Relaxed structures from a DFT study of interstitial Cu at the Σ19 (331)[1-10] symmetric tilt grain boundary in diamond-cubic Si

They can include metastable forms and reference structures, such as a clean host or a free molecule. Learned potentials proposed many of the starting structures, and made any amorphous part.

A periodic cell (CuSi156, charge +1), relaxed in r2SCAN:
157
Lattice="5.7745 8.3901 0 -5.7745 8.3901 0 0 0 32.5489" pbc="T T T"
Si -0.001 4.561 0.001
Si -1.926 5.894 -0.002
Si 1.924 5.893 0.002
Si -1.926 12.951 0.005
Si 1.924 12.951 0.001
Si -0.001 14.283 0.002
Si -3.85 8.792 1.189
Si -0.001 8.792 1.189
Si 3.849 8.792 1.191
Si -1.926 7.52 1.648
Si 1.924 7.521 1.651
Si -0.001 15.911 1.651
Si -0.001 3.563 2.197
Si -1.926 11.953 2.2
Si 1.924 11.953 2.197
Si -3.851 10.656 2.592
Si 0 10.656 2.592
Si 3.849 10.656 2.595
Si -1.926 6.585 3.74
Si 1.924 6.586 3.744
Si -0.001 14.976 3.744
Si -0.001 5.252 3.894
Si -1.926 13.642 3.896
Si 1.924 13.642 3.894
Si -3.851 9.744 4.801
Si 0 9.743 4.801
Si 3.849 9.745 4.805
Si -0.001 0.037 5.176
Si -1.926 8.427 5.17
Si 1.924 8.427 5.176
Si -0.001 4.38 6.089
Si -1.926 12.769 6.09
Si 1.924 12.77 6.089
Si -1.926 3.07 6.428
Si 1.923 3.07 6.421
Si 0 11.46 6.421
Si -1.926 7.525 7.327
Si 1.924 7.526 7.335
Si -0.001 15.916 7.335
Si -3.85 6.194 7.615
Si -0.001 6.194 7.615
Si 3.849 6.193 7.617
Si -3.852 10.582 8.614
Si 0 10.582 8.614
Si 3.849 10.585 8.625
Si -0.001 0.862 8.91
Si -1.926 9.253 8.897
Si 1.925 9.252 8.909
Si -0.002 5.319 9.811
Si -1.926 13.705 9.813
Si 1.926 13.709 9.811
Si 1.921 4.006 10.137
Si 0.002 12.396 10.137
Si -1.926 4.008 10.153
Si -1.926 8.35 11.053
Si 1.924 8.352 11.07
Si -0.001 16.742 11.07
Si -3.849 7.036 11.432
Si -0.002 7.036 11.432
Si 3.849 7.034 11.433
Si 1.919 3.126 12.326
Si 0.005 11.516 12.326
Si -1.925 3.139 12.351
Si -0.008 1.796 12.511
Si -1.925 10.191 12.482
Si 1.931 10.187 12.511
Si -3.845 6.13 13.645
Si -0.006 6.13 13.645
Si 3.849 6.128 13.646
Si 1.917 4.825 14.004
Si 0.006 13.215 14.004
Si -1.926 4.827 14.052
Si 0 0.874 14.615
Si -1.926 9.233 14.562
Si 1.923 9.264 14.615
Si -3.855 7.983 15.068
Si 0.003 7.983 15.068
Si 3.849 7.98 15.083
Si 1.892 3.816 16.192
Si -1.925 10.84 16.224
Si 0.032 12.206 16.192
Si -0.032 2.485 16.289
Si -1.925 3.864 16.27
Si 1.956 10.875 16.289
Cu -1.925 13.145 17.148
Si -3.847 7.998 17.446
Si -0.005 7.998 17.446
Si 3.849 7.998 17.478
Si 0.008 0.87 17.945
Si -1.926 9.268 17.925
Si 1.915 9.26 17.945
Si -1.925 4.828 18.483
Si 1.892 4.838 18.55
Si 0.032 13.228 18.55
Si -3.83 6.159 18.876
Si -0.021 6.159 18.876
Si 3.849 6.205 18.996
Si -0.007 1.802 20.041
Si -1.925 10.191 20.026
Si 1.931 10.193 20.041
Si -1.925 3.147 20.194
Si 1.924 3.128 20.215
Si 0 11.518 20.216
Si -3.85 7.037 21.105
Si -0.001 7.037 21.105
Si 3.849 7.064 21.204
Si -5.761 8.37 21.494
Si -1.926 8.358 21.473
Si 1.909 8.37 21.494
Si -1.925 4.011 22.394
Si 1.919 4.009 22.408
Si 0.004 12.399 22.408
Si -0.003 5.324 22.733
Si 1.927 13.714 22.733
Si -1.925 13.695 22.765
Si -1.926 9.255 23.637
Si 0.002 0.871 23.654
Si 1.921 9.261 23.654
Si -3.847 10.589 23.936
Si -0.004 10.588 23.936
Si 3.849 10.592 23.927
Si -3.85 6.197 24.931
Si -0.002 6.197 24.931
Si 3.849 6.196 24.952
Si -1.926 7.531 25.214
Si 1.922 7.529 25.221
Si 0.001 15.919 25.221
Si -1.926 3.074 26.125
Si 1.925 3.074 26.131
Si -0.002 11.465 26.131
Si -0.001 4.384 26.46
Si -1.926 12.772 26.474
Si 1.924 12.774 26.46
Si 0 0.039 27.38
Si -1.926 8.43 27.375
Si 1.924 8.429 27.38
Si 3.849 9.747 27.747
Si -3.85 9.746 27.75
Si -0.001 9.746 27.75
Si -0.001 5.254 28.656
Si -1.926 13.645 28.666
Si 1.924 13.645 28.656
Si -1.926 6.589 28.806
Si 1.923 6.588 28.811
Si -0.001 14.978 28.811
Si -3.851 10.658 29.96
Si -0.001 10.658 29.96
Si 3.849 10.657 29.958
Si -0.001 3.564 30.353
Si -1.926 11.953 30.359
Si 1.924 11.954 30.353
Si -1.926 7.523 30.9
Si 1.924 7.522 30.904
Si -0.001 15.912 30.904
Si -3.85 8.793 31.363
Si -0.001 8.793 31.363
Si 3.849 8.793 31.363

A periodic cell (CuSi156, charge +1), relaxed in r2SCAN:
157
Lattice="5.7745 8.3901 0 -5.7745 8.3901 0 0 0 32.5489" pbc="T T T"
Si -0.011 4.555 0.019
Si -1.936 5.888 0.019
Si 1.914 5.888 0.019
Si -1.936 12.945 0.019
Si 1.913 12.945 0.019
Si -0.011 14.279 0.019
Si -3.86 8.788 1.208
Si -0.011 8.788 1.207
Si 3.839 8.788 1.208
Si -1.936 7.516 1.668
Si 1.914 7.516 1.668
Si -0.011 15.907 1.668
Si -0.011 3.558 2.218
Si -1.936 11.948 2.217
Si 1.914 11.948 2.218
Si -3.861 10.652 2.614
Si -0.011 10.651 2.614
Si 3.839 10.651 2.614
Si -1.936 6.582 3.763
Si 1.914 6.583 3.763
Si -0.011 14.973 3.763
Si -0.011 5.248 3.916
Si -1.936 13.638 3.915
Si 1.914 13.638 3.917
Si -3.86 9.741 4.826
Si -0.01 9.739 4.826
Si 3.839 9.741 4.827
Si -0.01 0.033 5.196
Si -1.936 8.422 5.197
Si 1.915 8.422 5.198
Si -0.011 4.377 6.113
Si -1.935 12.766 6.11
Si 1.914 12.766 6.113
Si -1.935 3.067 6.45
Si 1.914 3.067 6.448
Si -0.011 11.457 6.448
Si -1.936 7.521 7.356
Si 1.914 7.521 7.358
Si -0.01 15.913 7.357
Si -3.861 6.189 7.642
Si -0.011 6.189 7.642
Si 3.841 6.189 7.638
Si -3.859 10.582 8.646
Si -0.012 10.578 8.646
Si 3.84 10.582 8.648
Si -0.009 0.861 8.93
Si -1.937 9.247 8.932
Si 1.914 9.251 8.93
Si -0.011 5.314 9.84
Si -1.933 13.7 9.834
Si 1.915 13.703 9.84
Si -1.936 4.003 10.179
Si 1.914 4.006 10.175
Si -0.007 12.39 10.176
Si -1.937 8.346 11.092
Si 1.909 8.351 11.09
Si -0.005 16.747 11.091
Si 3.841 7.042 11.437
Si -3.862 7.028 11.463
Si -0.012 7.029 11.463
Si -1.935 3.137 12.38
Si 1.918 3.138 12.373
Si -0.011 11.5 12.37
Si -0.009 1.805 12.529
Si -1.942 10.179 12.532
Si 1.927 10.176 12.543
Si 3.828 6.126 13.647
Si -3.857 6.128 13.681
Si -0.013 6.125 13.677
Si -0.015 13.221 14.046
Si -1.935 4.825 14.08
Si 1.909 4.825 14.077
Si 0.021 0.89 14.632
Si -1.934 9.254 14.631
Si 1.894 9.257 14.652
Si -3.856 7.979 15.103
Si -0.02 7.972 15.105
Si 3.87 8.009 15.07
Si -0.009 2.508 16.293
Si -1.924 3.858 16.293
Si 1.918 3.851 16.292
Si -1.96 10.87 16.291
Si 1.937 10.907 16.291
Si -0.039 12.208 16.281
Cu -1.135 14.429 16.375
Si -3.861 7.982 17.482
Si -0.027 7.973 17.48
Si 3.855 8.036 17.541
Si 1.876 9.27 17.939
Si 0.02 0.898 17.959
Si -1.94 9.257 17.954
Si -1.936 4.827 18.504
Si 1.907 4.827 18.508
Si -0.016 13.231 18.531
Si -3.856 6.133 18.905
Si -0.015 6.128 18.91
Si 3.821 6.134 18.945
Si 1.92 10.186 20.046
Si -0.01 1.812 20.062
Si -1.947 10.181 20.052
Si -1.937 3.143 20.207
Si 1.917 3.144 20.216
Si -0.021 11.508 20.21
Si -3.862 7.032 21.123
Si -0.013 7.032 21.123
Si 3.841 7.051 21.155
Si -1.937 8.35 21.494
Si 1.906 8.357 21.496
Si -0.003 16.753 21.497
Si -1.938 4.007 22.408
Si 1.913 4.011 22.413
Si -0.011 12.398 22.406
Si -0.013 5.319 22.748
Si 1.913 13.708 22.746
Si -1.935 13.706 22.755
Si -0.01 0.866 23.658
Si -1.938 9.251 23.654
Si 1.913 9.255 23.656
Si -3.859 10.587 23.941
Si -0.013 10.584 23.937
Si 3.838 10.586 23.939
Si -3.862 6.192 24.945
Si -0.013 6.193 24.946
Si 3.84 6.194 24.951
Si -1.937 7.525 25.23
Si 1.912 7.525 25.229
Si -0.01 15.917 25.231
Si -1.936 3.069 26.137
Si 1.914 3.07 26.139
Si -0.012 11.46 26.136
Si -0.012 4.379 26.474
Si -1.936 12.769 26.477
Si 1.913 12.769 26.473
Si -0.011 0.035 27.391
Si -1.937 8.424 27.39
Si 1.913 8.424 27.389
Si -3.861 9.743 27.762
Si -0.012 9.742 27.759
Si 3.838 9.743 27.76
Si -0.012 5.249 28.671
Si -1.936 13.64 28.673
Si 1.913 13.639 28.67
Si -1.937 6.584 28.823
Si 1.913 6.584 28.823
Si -0.011 14.975 28.824
Si -3.861 10.653 29.974
Si -0.011 10.652 29.972
Si 3.838 10.652 29.973
Si -0.012 3.559 30.369
Si -1.936 11.949 30.369
Si 1.913 11.949 30.369
Si -1.936 7.517 30.919
Si 1.914 7.517 30.919
Si -0.011 15.907 30.919
Si -3.861 8.789 31.38
Si -0.011 8.788 31.378
Si 3.838 8.789 31.379

A periodic cell (CuSi156, charge +1), relaxed in r2SCAN:
157
Lattice="5.7745 8.3901 0 -5.7745 8.3901 0 0 0 32.5489" pbc="T T T"
Si 1.926 5.892 -0.002
Si -3.848 8.79 1.183
Si 0.002 8.79 1.186
Si 3.851 8.79 1.186
Si -1.923 7.519 1.645
Si 1.927 7.519 1.647
Si 0.002 15.909 1.645
Si 0.001 3.561 2.193
Si -1.923 11.951 2.193
Si 1.926 11.952 2.194
Si -3.848 10.655 2.586
Si 0.002 10.655 2.591
Si 3.851 10.655 2.591
Si -1.924 6.584 3.739
Si 1.926 6.584 3.742
Si 0.002 14.974 3.739
Si 0.001 5.25 3.892
Si -1.923 13.64 3.892
Si 1.926 13.639 3.894
Si -3.848 9.743 4.795
Si 0.002 9.743 4.802
Si 3.851 9.743 4.802
Si 0.002 0.036 5.169
Si -1.923 8.426 5.169
Si 1.927 8.426 5.174
Si 0 4.377 6.087
Si -1.922 12.767 6.087
Si 1.927 12.768 6.09
Si -1.924 3.067 6.428
Si 1.927 3.067 6.417
Si 0.003 11.457 6.428
Si -1.925 7.525 7.328
Si 1.927 7.525 7.334
Si 0.003 15.915 7.328
Si -3.848 6.192 7.617
Si 0 6.194 7.61
Si 3.853 6.194 7.61
Si -3.848 10.577 8.61
Si 0.003 10.581 8.628
Si 3.851 10.581 8.628
Si 0.002 0.858 8.906
Si -1.923 9.248 8.906
Si 1.927 9.246 8.916
Si -0.005 5.317 9.805
Si -1.916 13.707 9.805
Si 1.927 13.708 9.815
Si 1.927 4.015 10.117
Si -1.926 4.006 10.154
Si 0.005 12.396 10.154
Si -1.927 8.343 11.063
Si 1.927 8.345 11.079
Si 0.006 16.733 11.063
Si -3.848 7.023 11.449
Si -0.003 7.028 11.432
Si 3.856 7.028 11.432
Si 1.927 3.104 12.285
Si -1.926 3.144 12.355
Si 0.005 11.534 12.355
Si -0.01 1.795 12.492
Si -1.911 10.185 12.493
Si 1.927 10.192 12.506
Si -0.049 6.1 13.635
Si 3.903 6.1 13.635
Si -3.848 6.125 13.668
Si 1.927 4.707 14.04
Si -1.947 4.797 14.097
Si 0.026 13.187 14.097
Si 0.052 0.909 14.603
Si -1.974 9.299 14.603
Si 1.926 9.33 14.63
Cu 1.927 6.921 14.726
Si -3.848 7.971 15.099
Si -0.078 8.027 15.118
Si 3.931 8.027 15.118
Si -0.003 2.494 16.292
Si -1.923 3.833 16.303
Si 1.927 3.817 16.292
Si -1.917 10.884 16.292
Si 1.927 10.89 16.326
Si 0.002 12.223 16.303
Si -3.848 7.984 17.477
Si -0.01 7.998 17.5
Si 3.863 7.998 17.5
Si 0.015 0.877 17.95
Si -1.936 9.267 17.95
Si 1.927 9.251 17.956
Si -1.925 4.828 18.501
Si 1.927 4.834 18.493
Si 0.004 13.218 18.501
Si -3.847 6.127 18.894
Si -0.002 6.125 18.893
Si 3.855 6.125 18.893
Si 0.004 1.808 20.045
Si -1.925 10.198 20.045
Si 1.927 10.193 20.048
Si -1.923 3.139 20.198
Si 1.927 3.145 20.195
Si 0.002 11.529 20.198
Si -3.848 7.037 21.106
Si 0.002 7.038 21.106
Si 3.852 7.038 21.106
Si -1.924 8.356 21.476
Si 1.927 8.353 21.479
Si 0.003 16.746 21.476
Si -1.923 4.011 22.394
Si 1.927 4.015 22.393
Si 0.003 12.401 22.394
Si 0.001 5.322 22.729
Si -1.922 13.712 22.729
Si 1.927 13.712 22.729
Si 0.002 0.865 23.635
Si -1.923 9.256 23.635
Si 1.927 9.255 23.638
Si -3.848 10.588 23.918
Si 0.002 10.587 23.921
Si 3.852 10.587 23.921
Si -3.848 6.197 24.927
Si 0.001 6.197 24.927
Si 3.852 6.197 24.927
Si -1.923 7.529 25.21
Si 1.927 7.528 25.212
Si 0.002 15.919 25.21
Si -1.923 3.072 26.118
Si 1.927 3.073 26.116
Si 0.002 11.462 26.118
Si 0.002 4.382 26.453
Si -1.923 12.772 26.453
Si 1.927 12.772 26.453
Si 0.002 0.039 27.37
Si -1.923 8.429 27.37
Si 1.927 8.428 27.371
Si -3.848 9.747 27.739
Si 0.002 9.746 27.74
Si 3.852 9.746 27.74
Si 0.002 5.253 28.649
Si -1.923 13.643 28.649
Si 1.927 13.643 28.649
Si -1.923 6.587 28.801
Si 1.926 6.587 28.803
Si 0.002 14.977 28.801
Si -3.848 10.656 29.951
Si 0.002 10.656 29.952
Si 3.851 10.656 29.952
Si 0.002 3.562 30.346
Si -1.923 11.953 30.346
Si 1.926 11.953 30.347
Si -1.923 7.52 30.896
Si 1.927 7.52 30.898
Si 0.001 15.91 30.896
Si -3.848 8.791 31.355
Si 0.002 8.792 31.358
Si 3.851 8.792 31.358
Si 0.001 4.559 32.544
Si -1.923 5.892 32.545
Si -1.923 12.949 32.544
Si 1.926 12.949 32.545
Si 0.002 14.282 32.545

A periodic cell (CuSi156, charge +1), relaxed in r2SCAN:
157
Lattice="5.7745 8.3901 0 -5.7745 8.3901 0 0 0 32.5489" pbc="T T T"
Si -0.001 4.559 -0.002
Si -1.926 5.892 -0.002
Si 1.924 5.892 -0.002
Si -3.85 8.789 1.186
Si -0.001 8.79 1.187
Si 3.849 8.789 1.186
Si -1.925 7.518 1.648
Si 1.924 7.519 1.648
Si -0.001 15.907 1.642
Si -0.001 3.56 2.197
Si -1.926 11.949 2.193
Si 1.924 11.949 2.193
Si -3.85 10.653 2.591
Si -0.001 10.653 2.592
Si 3.849 10.652 2.591
Si -1.926 6.582 3.742
Si 1.923 6.582 3.743
Si -0.001 14.969 3.734
Si -0.001 5.247 3.897
Si -1.927 13.637 3.892
Si 1.925 13.637 3.892
Si -3.851 9.739 4.802
Si -0.001 9.74 4.803
Si 3.849 9.739 4.802
Si -0.001 0.028 5.163
Si -1.926 8.422 5.175
Si 1.923 8.422 5.176
Si -0.002 4.375 6.094
Si -1.927 12.763 6.087
Si 1.923 12.763 6.087
Si -1.927 3.064 6.427
Si 1.923 3.064 6.427
Si -0.002 11.455 6.427
Si -1.928 7.522 7.336
Si 1.923 7.522 7.336
Si -0.002 15.9 7.317
Si -3.849 6.184 7.615
Si -0.003 6.191 7.62
Si 3.844 6.185 7.615
Si -3.849 10.576 8.624
Si -0.002 10.58 8.626
Si 3.845 10.575 8.624
Si -0.002 0.854 8.877
Si -1.924 9.246 8.915
Si 1.919 9.245 8.915
Si -0.002 5.321 9.821
Si -1.93 13.691 9.81
Si 1.926 13.691 9.81
Si -1.917 4.002 10.151
Si 1.912 4.002 10.151
Si -0.002 12.388 10.159
Si -0.002 16.668 10.999
Si -1.923 8.354 11.079
Si 1.918 8.354 11.079
Si -3.835 7.016 11.428
Si 3.831 7.016 11.429
Si -0.002 7.026 11.456
Si -1.937 3.122 12.344
Si 1.933 3.122 12.344
Si -0.002 1.707 12.428
Si -0.002 11.53 12.361
Si -1.917 10.179 12.535
Si 1.913 10.179 12.535
Si -3.888 6.155 13.652
Si -0.002 6.15 13.688
Si 3.885 6.155 13.652
Cu -0.001 3.433 14.021
Si -1.97 4.865 14.109
Si 1.966 4.865 14.109
Si -0.002 13.204 14.077
Si -0.003 0.868 14.6
Si -1.92 9.269 14.636
Si 1.915 9.268 14.635
Si -3.843 8.002 15.094
Si -0.002 7.994 15.123
Si 3.838 8.001 15.094
Si -0.002 2.535 16.315
Si -1.951 3.865 16.321
Si 1.948 3.865 16.322
Si -1.92 10.893 16.288
Si 1.916 10.893 16.288
Si -0.002 12.237 16.291
Si -3.842 7.991 17.47
Si -0.001 8 17.496
Si 3.839 7.991 17.47
Si -0.001 0.855 17.928
Si -1.927 9.274 17.946
Si 1.924 9.274 17.946
Si -1.931 4.851 18.52
Si 1.929 4.851 18.52
Si -0.001 13.226 18.494
Si -3.859 6.142 18.898
Si -0.001 6.141 18.904
Si 3.857 6.142 18.897
Si -0.001 1.818 20.019
Si -1.926 10.203 20.042
Si 1.924 10.203 20.042
Si -1.928 3.148 20.199
Si 1.926 3.148 20.199
Si -0.001 11.538 20.195
Si -0.001 7.048 21.114
Si -3.853 7.051 21.108
Si 3.85 7.05 21.108
Si -1.927 8.366 21.478
Si 1.924 8.365 21.478
Si -0.001 16.762 21.466
Si -1.925 4.02 22.395
Si 1.923 4.02 22.395
Si -0.001 12.409 22.391
Si -0.001 5.33 22.733
Si -1.925 13.72 22.727
Si 1.923 13.72 22.726
Si -0.001 0.878 23.629
Si -1.926 9.263 23.637
Si 1.925 9.263 23.637
Si -3.85 10.596 23.922
Si -0.001 10.595 23.92
Si 3.848 10.596 23.922
Si -3.85 6.203 24.924
Si -0.001 6.203 24.93
Si 3.849 6.203 24.924
Si -1.926 7.535 25.211
Si 1.924 7.535 25.21
Si -0.001 15.927 25.202
Si -1.926 3.079 26.119
Si 1.924 3.079 26.119
Si -0.001 11.468 26.118
Si -0.001 4.388 26.455
Si -1.925 12.778 26.452
Si 1.924 12.779 26.452
Si -0.001 0.044 27.364
Si -1.926 8.433 27.371
Si 1.925 8.433 27.371
Si -3.85 9.75 27.74
Si -0.001 9.75 27.74
Si 3.849 9.751 27.74
Si -1.925 13.647 28.649
Si 1.924 13.647 28.649
Si -0.001 5.257 28.652
Si -1.926 6.591 28.803
Si 1.924 6.591 28.802
Si -0.001 14.983 28.798
Si -3.851 10.658 29.952
Si -0.001 10.658 29.952
Si 3.849 10.658 29.952
Si -0.001 3.565 30.348
Si -1.926 11.955 30.345
Si 1.924 11.955 30.345
Si -1.925 7.522 30.899
Si 1.924 7.522 30.898
Si -0.001 15.913 30.894
Si -3.85 8.793 31.358
Si -0.001 8.793 31.358
Si 3.849 8.793 31.358
Si -1.926 12.949 32.544
Si 1.924 12.949 32.544
Si -0.001 14.281 32.541

A periodic cell (CuSi156, charge +1), relaxed in r2SCAN:
157
Lattice="5.7745 8.3901 0 -5.7745 8.3901 0 0 0 32.5489" pbc="T T T"
Si 0 4.56 0.005
Si -1.925 5.893 0.001
Si 1.924 5.893 0.004
Si -1.925 12.952 0.012
Si 1.925 12.95 0.005
Si 0 14.284 0.004
Si -3.849 8.792 1.192
Si -0.001 8.792 1.192
Si 3.85 8.792 1.193
Si -1.925 7.52 1.651
Si 1.924 7.521 1.653
Si 0 15.911 1.653
Si 0 3.562 2.203
Si -1.925 11.952 2.207
Si 1.925 11.952 2.203
Si -3.85 10.655 2.599
Si 0 10.655 2.599
Si 3.85 10.655 2.599
Si -1.925 6.586 3.746
Si 1.924 6.587 3.748
Si 0 14.977 3.748
Si 0 5.252 3.901
Si -1.925 13.643 3.903
Si 1.925 13.642 3.9
Si -3.85 9.743 4.81
Si 0 9.743 4.81
Si 3.85 9.744 4.81
Si 0 0.036 5.181
Si -1.925 8.426 5.179
Si 1.925 8.426 5.181
Si 0 4.379 6.096
Si -1.925 12.769 6.098
Si 1.925 12.769 6.096
Si -1.925 3.069 6.433
Si 1.925 3.069 6.432
Si 0 11.459 6.432
Si -1.925 7.525 7.338
Si 1.925 7.525 7.341
Si 0 15.915 7.341
Si -3.85 6.193 7.624
Si 0 6.193 7.624
Si 3.85 6.193 7.626
Si -3.85 10.582 8.629
Si 0 10.582 8.629
Si 3.85 10.583 8.63
Si 0 0.861 8.915
Si -1.925 9.251 8.913
Si 1.925 9.251 8.915
Si 0 5.316 9.821
Si -1.925 13.705 9.823
Si 1.925 13.707 9.821
Si -1.925 4.006 10.158
Si 1.924 4.005 10.155
Si 0.001 12.396 10.155
Si 1.925 8.35 11.075
Si -1.925 8.35 11.071
Si 0 16.74 11.075
Si -3.849 7.033 11.443
Si -0.001 7.033 11.443
Si 3.85 7.033 11.444
Si -1.925 3.134 12.355
Si 1.924 3.131 12.35
Si 0.001 11.521 12.351
Si -0.002 1.798 12.51
Si -1.925 10.188 12.506
Si 1.927 10.188 12.51
Si -3.848 6.123 13.655
Si -0.002 6.123 13.655
Si 3.85 6.118 13.656
Si 1.923 4.825 14.042
Si 0.002 13.215 14.042
Si -1.925 4.824 14.053
Si 0 0.866 14.608
Si -1.925 9.255 14.601
Si 1.925 9.256 14.608
Si -3.85 7.983 15.066
Si 0 7.983 15.066
Si 3.849 7.981 15.063
Si 1.923 3.822 16.235
Si -1.925 10.885 16.248
Si 0.002 12.212 16.235
Si -0.004 2.494 16.258
Si -1.925 3.832 16.255
Si 1.929 10.884 16.258
Si -3.847 7.981 17.445
Si -0.002 7.981 17.445
Si 3.85 8.017 17.446
Si 0.013 0.874 17.914
Si -1.925 9.26 17.896
Si 1.912 9.264 17.914
Si 1.906 4.818 18.432
Si 0.019 13.208 18.432
Si -1.925 4.821 18.457
Si 3.849 6.127 18.821
Si -3.843 6.128 18.866
Si -0.007 6.128 18.865
Si -0.037 1.771 20.023
Si -1.925 10.173 19.999
Si 1.962 10.161 20.023
Si 1.886 3.113 20.149
Si 0.039 11.503 20.149
Si -1.924 3.155 20.18
Cu -1.924 12.859 20.662
Si -3.842 7.03 21.077
Si -0.008 7.03 21.077
Si 3.85 7.032 21.108
Si 1.913 8.338 21.474
Si -1.925 8.357 21.465
Si 0.012 16.728 21.474
Si -1.925 4.006 22.383
Si 1.918 4.013 22.399
Si 0.007 12.403 22.399
Si -0.007 5.334 22.716
Si 1.932 13.724 22.716
Si -1.925 13.752 22.842
Si -0.003 0.863 23.629
Si -1.925 9.245 23.627
Si 1.928 9.253 23.629
Si -3.844 10.578 23.916
Si -0.006 10.578 23.916
Si 3.85 10.589 23.917
Si -3.849 6.192 24.923
Si 0 6.192 24.923
Si 3.849 6.232 25.019
Si -1.925 7.526 25.21
Si 1.907 7.546 25.225
Si 0.018 15.936 25.225
Si -1.925 3.07 26.117
Si 1.922 3.071 26.116
Si 0.003 11.461 26.116
Si -0.002 4.382 26.455
Si -1.925 12.761 26.48
Si 1.926 12.772 26.455
Si 0.004 0.045 27.386
Si -1.925 8.427 27.371
Si 1.921 8.436 27.386
Si -3.845 9.751 27.748
Si -0.005 9.751 27.748
Si 3.85 9.751 27.747
Si -0.001 5.252 28.653
Si -1.925 13.643 28.669
Si 1.925 13.642 28.653
Si -1.925 6.588 28.806
Si 1.923 6.588 28.81
Si 0.001 14.978 28.81
Si -3.848 10.659 29.961
Si -0.002 10.659 29.961
Si 3.849 10.658 29.959
Si 0 3.565 30.354
Si -1.925 11.955 30.366
Si 1.924 11.955 30.354
Si -1.925 7.522 30.901
Si 1.925 7.521 30.904
Si 0 15.912 30.904
Si -3.849 8.793 31.363
Si 0 8.793 31.363
Si 3.85 8.793 31.364

A periodic cell (CuSi156, charge +1), relaxed in r2SCAN:
157
Lattice="5.7745 8.3901 0 -5.7745 8.3901 0 0 0 32.5489" pbc="T T T"
Si 0.046 4.528 0.072
Si -1.879 5.86 0.072
Si 1.971 5.861 0.072
Si -1.879 12.918 0.072
Si 1.971 12.918 0.072
Si 0.046 14.251 0.072
Si -3.803 8.76 1.261
Si 0.046 8.76 1.261
Si 3.896 8.76 1.261
Si -1.878 7.489 1.72
Si 1.971 7.489 1.721
Si 0.046 15.879 1.721
Si 0.046 3.53 2.269
Si -1.879 11.921 2.27
Si 1.971 11.92 2.269
Si -3.803 10.624 2.666
Si 0.046 10.624 2.666
Si 3.896 10.624 2.666
Si -1.879 6.554 3.814
Si 1.971 6.555 3.815
Si 0.046 14.945 3.815
Si 0.046 5.22 3.965
Si -1.879 13.611 3.968
Si 1.971 13.61 3.965
Si -3.803 9.713 4.877
Si 0.047 9.713 4.877
Si 3.896 9.712 4.877
Si -5.728 8.395 5.248
Si -1.878 8.395 5.245
Si 1.971 8.395 5.248
Si 0.047 4.348 6.159
Si -1.878 12.739 6.164
Si 1.971 12.738 6.16
Si -1.878 3.04 6.498
Si 1.971 3.039 6.499
Si 0.046 11.429 6.499
Si -1.878 7.494 7.404
Si 1.971 7.495 7.408
Si 0.047 15.885 7.408
Si -3.802 6.161 7.685
Si 0.046 6.161 7.685
Si 3.896 6.163 7.691
Si -3.803 10.555 8.696
Si 0.047 10.555 8.696
Si 3.896 10.553 8.694
Si 0.047 0.833 8.981
Si -1.878 9.223 8.976
Si 1.972 9.224 8.981
Si 0.046 5.282 9.88
Si -1.878 13.679 9.889
Si 1.972 13.673 9.88
Si -1.878 3.972 10.227
Si 1.972 3.978 10.225
Si 0.046 12.368 10.225
Si -1.878 8.32 11.134
Si 1.974 8.323 11.14
Si 0.044 16.714 11.14
Si -3.806 7.004 11.492
Si 0.049 7.004 11.492
Si 3.896 7.005 11.512
Si -1.878 3.099 12.429
Si 1.971 3.114 12.426
Si 0.048 11.505 12.426
Si 0.054 1.766 12.584
Si -1.878 10.168 12.556
Si 1.964 10.156 12.584
Si -3.813 6.095 13.698
Si 0.058 6.095 13.698
Si 3.897 6.103 13.725
Si -1.878 4.812 14.114
Si 1.978 4.8 14.132
Si 0.041 13.19 14.132
Si 0.017 0.874 14.701
Si -1.878 9.271 14.668
Si 2.001 9.264 14.701
Si -3.82 7.97 15.1
Si 0.063 7.97 15.1
Si 3.896 7.948 15.159
Si 0.051 2.504 16.347
Si 1.978 3.83 16.347
Si -1.878 3.853 16.347
Cu -1.878 7.202 16.347
Si -1.878 10.874 16.347
Si 1.968 10.894 16.347
Si 0.042 12.221 16.347
Si 3.896 7.948 17.534
Si -3.819 7.971 17.593
Si 0.063 7.97 17.593
Si 0.017 0.874 17.993
Si -1.878 9.271 18.025
Si 2.001 9.264 17.992
Si -1.878 4.813 18.579
Si 1.978 4.8 18.561
Si 0.041 13.191 18.561
Si -3.813 6.096 18.995
Si 0.058 6.096 18.995
Si 3.897 6.103 18.969
Si 0.054 1.767 20.109
Si -1.878 10.169 20.137
Si 1.964 10.157 20.109
Si -1.878 3.1 20.265
Si 1.971 3.115 20.268
Si 0.048 11.506 20.268
Si -3.806 7.006 21.202
Si 0.049 7.006 21.202
Si 3.896 7.006 21.181
Si -5.73 8.325 21.553
Si -1.878 8.321 21.56
Si 1.974 8.325 21.554
Si -1.878 3.974 22.467
Si 1.972 3.979 22.469
Si 0.046 12.369 22.469
Si 0.046 5.284 22.813
Si -1.878 13.68 22.804
Si 1.972 13.674 22.813
Si 0.047 0.835 23.713
Si -1.878 9.224 23.717
Si 1.972 9.225 23.713
Si -3.803 10.556 23.997
Si 0.047 10.556 23.997
Si 3.896 10.554 23.999
Si -3.802 6.162 25.008
Si 0.046 6.162 25.008
Si 3.896 6.164 25.002
Si -1.878 7.495 25.29
Si 1.971 7.496 25.285
Si 0.047 15.886 25.285
Si -1.878 3.041 26.196
Si 1.971 3.04 26.195
Si 0.046 11.431 26.195
Si 0.047 4.349 26.534
Si -1.878 12.74 26.53
Si 1.971 12.739 26.534
Si -5.728 8.396 27.445
Si -1.878 8.396 27.448
Si 1.971 8.396 27.445
Si -3.803 9.714 27.817
Si 0.047 9.714 27.817
Si 3.896 9.713 27.816
Si 0.046 5.221 28.728
Si -1.879 13.611 28.726
Si 1.971 13.611 28.729
Si -1.879 6.555 28.879
Si 1.971 6.556 28.878
Si 0.046 14.946 28.878
Si -3.803 10.624 30.028
Si 0.046 10.624 30.028
Si 3.896 10.624 30.028
Si 0.046 3.531 30.424
Si -1.879 11.921 30.423
Si 1.971 11.921 30.424
Si -1.878 7.489 30.973
Si 1.971 7.489 30.973
Si 0.046 15.879 30.973
Si -3.803 8.76 31.433
Si 0.046 8.76 31.433
Si 3.896 8.76 31.433
